Relaxed structures: BeAs2

Biaxial strain was applied to BeAs2 in the (001) plane. Positive strain is tensile. The atoms and the rest of the lattice relaxed, so that the only stress is the imposed one.

BeAs2 (C2/c), relaxed in HSE06 (VASP):
{"group": "C2/c", "cell": {"a": 10.653, "b": 10.652, "c": 8.358, "beta": 108.59}, "sites": [["As", "4e", 0, 0.0744, 0.25], ["As", "4e", 0, 0.4494, 0.75], ["As", "8f", 0.0798, 0.3124, 0.5709], ["As", "8f", 0.169, 0.0629, 0.927], ["As", "8f", 0.2383, 0.3123, 0.2506], ["Be", "8f", 0.0827, 0.1862, 0.076], ["Be", "8f", 0.1698, 0.4388, 0.4241]]}

BeAs2 (C2/c), relaxed in PBEsol (GPAW):
{"group": "C2/c", "cell": {"a": 10.691, "b": 10.688, "c": 8.327, "beta": 108.69}, "sites": [["As", "4e", 0, 0.0757, 0.75], ["As", "4e", 0, 0.4509, 0.25], ["As", "8f", 0.0795, 0.3127, 0.0689], ["As", "8f", 0.1694, 0.0627, 0.4285], ["As", "8f", 0.2371, 0.3121, 0.7504], ["Be", "8f", 0.0826, 0.1862, 0.5755], ["Be", "8f", 0.17, 0.439, 0.924]]}

BeAs2 (C2/c), -1.6% biaxial strain in the (001) plane, relaxed in HSE06 (VASP):
{"group": "C2/c", "cell": {"a": 10.482, "b": 10.482, "c": 8.428, "beta": 108.13}, "sites": [["As", "4e", 0, 0.0754, 0.25], ["As", "4e", 0, 0.4504, 0.75], ["As", "8f", 0.0799, 0.3124, 0.5715], ["As", "8f", 0.1688, 0.0629, 0.9262], ["As", "8f", 0.2373, 0.3122, 0.2506], ["Be", "8f", 0.0828, 0.1862, 0.0761], ["Be", "8f", 0.1698, 0.4388, 0.4239]]}

BeAs2 (C2/c), -1.6% biaxial strain in the (001) plane, relaxed in PBEsol (GPAW):
{"group": "C2/c", "cell": {"a": 10.52, "b": 10.517, "c": 8.41, "beta": 108.18}, "sites": [["As", "4e", 0, 0.0766, 0.75], ["As", "4e", 0, 0.4518, 0.25], ["As", "8f", 0.0797, 0.3128, 0.0696], ["As", "8f", 0.1692, 0.0627, 0.4275], ["As", "8f", 0.2363, 0.312, 0.7506], ["Be", "8f", 0.0827, 0.1862, 0.5757], ["Be", "8f", 0.17, 0.4391, 0.9238]]}

BeAs2 (C2/c), -1.6% biaxial strain in the (001) plane, relaxed in r2SCAN (VASP):
{"group": "C2/c", "cell": {"a": 10.541, "b": 10.54, "c": 8.437, "beta": 108.17}, "sites": [["As", "4e", 0, 0.0754, 0.75], ["As", "4e", 0, 0.4505, 0.25], ["As", "8f", 0.0798, 0.3126, 0.0708], ["As", "8f", 0.1689, 0.0628, 0.4266], ["As", "8f", 0.2374, 0.3121, 0.7506], ["Be", "8f", 0.0828, 0.1861, 0.5758], ["Be", "8f", 0.17, 0.439, 0.9239]]}

BeAs2 (C2/c), -0.8% biaxial strain in the (001) plane, relaxed in HSE06 (VASP):
{"group": "C2/c", "cell": {"a": 10.568, "b": 10.567, "c": 8.393, "beta": 108.36}, "sites": [["As", "4e", 0, 0.0749, 0.25], ["As", "4e", 0, 0.4499, 0.75], ["As", "8f", 0.0799, 0.3124, 0.5712], ["As", "8f", 0.1689, 0.0629, 0.9266], ["As", "8f", 0.2378, 0.3122, 0.2506], ["Be", "8f", 0.0827, 0.1862, 0.076], ["Be", "8f", 0.1698, 0.4388, 0.424]]}

BeAs2 (C2/c), -0.8% biaxial strain in the (001) plane, relaxed in PBEsol (GPAW):
{"group": "C2/c", "cell": {"a": 10.606, "b": 10.603, "c": 8.369, "beta": 108.43}, "sites": [["As", "4e", 0, 0.0761, 0.75], ["As", "4e", 0, 0.4514, 0.25], ["As", "8f", 0.0796, 0.3128, 0.0693], ["As", "8f", 0.1693, 0.0627, 0.428], ["As", "8f", 0.2367, 0.3121, 0.7505], ["Be", "8f", 0.0826, 0.1862, 0.5756], ["Be", "8f", 0.17, 0.439, 0.9239]]}

BeAs2 (C2/c), -0.8% biaxial strain in the (001) plane, relaxed in r2SCAN (VASP):
{"group": "C2/c", "cell": {"a": 10.627, "b": 10.625, "c": 8.401, "beta": 108.41}, "sites": [["As", "4e", 0, 0.0749, 0.75], ["As", "4e", 0, 0.4501, 0.25], ["As", "8f", 0.0798, 0.3125, 0.0705], ["As", "8f", 0.169, 0.0628, 0.427], ["As", "8f", 0.2378, 0.3122, 0.7505], ["Be", "8f", 0.0828, 0.1861, 0.5757], ["Be", "8f", 0.17, 0.439, 0.924]]}

BeAs2 (C2/c), +0.8% biaxial strain in the (001) plane, relaxed in HSE06 (VASP):
{"group": "C2/c", "cell": {"a": 10.738, "b": 10.738, "c": 8.322, "beta": 108.83}, "sites": [["As", "4e", 0, 0.0739, 0.25], ["As", "4e", 0, 0.4489, 0.75], ["As", "8f", 0.0796, 0.3124, 0.5704], ["As", "8f", 0.169, 0.0629, 0.9274], ["As", "8f", 0.2388, 0.3123, 0.2506], ["Be", "8f", 0.0827, 0.1862, 0.076], ["Be", "8f", 0.1699, 0.4388, 0.4242]]}

BeAs2 (C2/c), +0.8% biaxial strain in the (001) plane, relaxed in PBEsol (GPAW):
{"group": "C2/c", "cell": {"a": 10.777, "b": 10.774, "c": 8.284, "beta": 108.95}, "sites": [["As", "4e", 0, 0.0752, 0.75], ["As", "4e", 0, 0.4504, 0.25], ["As", "8f", 0.0794, 0.3127, 0.0684], ["As", "8f", 0.1695, 0.0627, 0.429], ["As", "8f", 0.2376, 0.3122, 0.7504], ["Be", "8f", 0.0826, 0.1862, 0.5755], ["Be", "8f", 0.17, 0.439, 0.9241]]}

BeAs2 (C2/c), +0.8% biaxial strain in the (001) plane, relaxed in r2SCAN (VASP):
{"group": "C2/c", "cell": {"a": 10.798, "b": 10.797, "c": 8.326, "beta": 108.89}, "sites": [["As", "4e", 0, 0.074, 0.75], ["As", "4e", 0, 0.4491, 0.25], ["As", "8f", 0.0796, 0.3125, 0.0698], ["As", "8f", 0.1692, 0.0628, 0.4278], ["As", "8f", 0.2387, 0.3122, 0.7505], ["Be", "8f", 0.0827, 0.1861, 0.5756], ["Be", "8f", 0.17, 0.439, 0.9243]]}

BeAs2 (C2/c), +1.6% biaxial strain in the (001) plane, relaxed in HSE06 (VASP):
{"group": "C2/c", "cell": {"a": 10.823, "b": 10.823, "c": 8.285, "beta": 109.07}, "sites": [["As", "4e", 0, 0.0734, 0.25], ["As", "4e", 0, 0.4484, 0.75], ["As", "8f", 0.0795, 0.3123, 0.57], ["As", "8f", 0.1691, 0.0629, 0.9278], ["As", "8f", 0.2394, 0.3123, 0.2506], ["Be", "8f", 0.0828, 0.1861, 0.076], ["Be", "8f", 0.1699, 0.4388, 0.4243]]}

BeAs2 (C2/c), +1.6% biaxial strain in the (001) plane, relaxed in PBEsol (GPAW):
{"group": "C2/c", "cell": {"a": 10.862, "b": 10.859, "c": 8.241, "beta": 109.21}, "sites": [["As", "4e", 0, 0.0747, 0.75], ["As", "4e", 0, 0.4499, 0.25], ["As", "8f", 0.0793, 0.3126, 0.0679], ["As", "8f", 0.1696, 0.0627, 0.4295], ["As", "8f", 0.238, 0.3122, 0.7504], ["Be", "8f", 0.0826, 0.1862, 0.5756], ["Be", "8f", 0.17, 0.439, 0.9241]]}

BeAs2 (C2/c), +1.6% biaxial strain in the (001) plane, relaxed in r2SCAN (VASP):
{"group": "C2/c", "cell": {"a": 10.884, "b": 10.882, "c": 8.288, "beta": 109.14}, "sites": [["As", "4e", 0, 0.0735, 0.75], ["As", "4e", 0, 0.4487, 0.25], ["As", "8f", 0.0794, 0.3124, 0.0693], ["As", "8f", 0.1692, 0.0628, 0.4283], ["As", "8f", 0.2392, 0.3123, 0.7505], ["Be", "8f", 0.0827, 0.1861, 0.5756], ["Be", "8f", 0.1701, 0.439, 0.9244]]}

BeAs2 (C2/c), +1.6% biaxial strain in the (001) plane, other dimensions held, relaxed in HSE06 (VASP):
{"group": "C2/c", "cell": {"a": 10.823, "b": 10.823, "c": 8.371, "beta": 108.87}, "sites": [["As", "4e", 0, 0.0734, 0.25], ["As", "4e", 0, 0.4485, 0.75], ["As", "8f", 0.0797, 0.3124, 0.5707], ["As", "8f", 0.1689, 0.063, 0.927], ["As", "8f", 0.2393, 0.3123, 0.2507], ["Be", "8f", 0.0827, 0.1861, 0.0758], ["Be", "8f", 0.17, 0.4389, 0.4245]]}

BeAs2 (C2/c), +1.6% biaxial strain in the (001) plane, other dimensions held, relaxed in PBEsol (GPAW):
{"group": "C2/c", "cell": {"a": 10.862, "b": 10.859, "c": 8.341, "beta": 108.96}, "sites": [["As", "4e", 0, 0.0747, 0.75], ["As", "4e", 0, 0.4499, 0.25], ["As", "8f", 0.0795, 0.3127, 0.0687], ["As", "8f", 0.1694, 0.0627, 0.4286], ["As", "8f", 0.238, 0.3122, 0.7505], ["Be", "8f", 0.0826, 0.1862, 0.5755], ["Be", "8f", 0.1701, 0.4391, 0.9243]]}

BeAs2 (C2/c), +1.6% biaxial strain in the (001) plane, other dimensions held, relaxed in r2SCAN (VASP):
{"group": "C2/c", "cell": {"a": 10.884, "b": 10.882, "c": 8.378, "beta": 108.93}, "sites": [["As", "4e", 0, 0.0735, 0.75], ["As", "4e", 0, 0.4487, 0.25], ["As", "8f", 0.0796, 0.3125, 0.07], ["As", "8f", 0.1691, 0.0628, 0.4274], ["As", "8f", 0.2392, 0.3122, 0.7506], ["Be", "8f", 0.0827, 0.1861, 0.5754], ["Be", "8f", 0.1702, 0.4391, 0.9246]]}
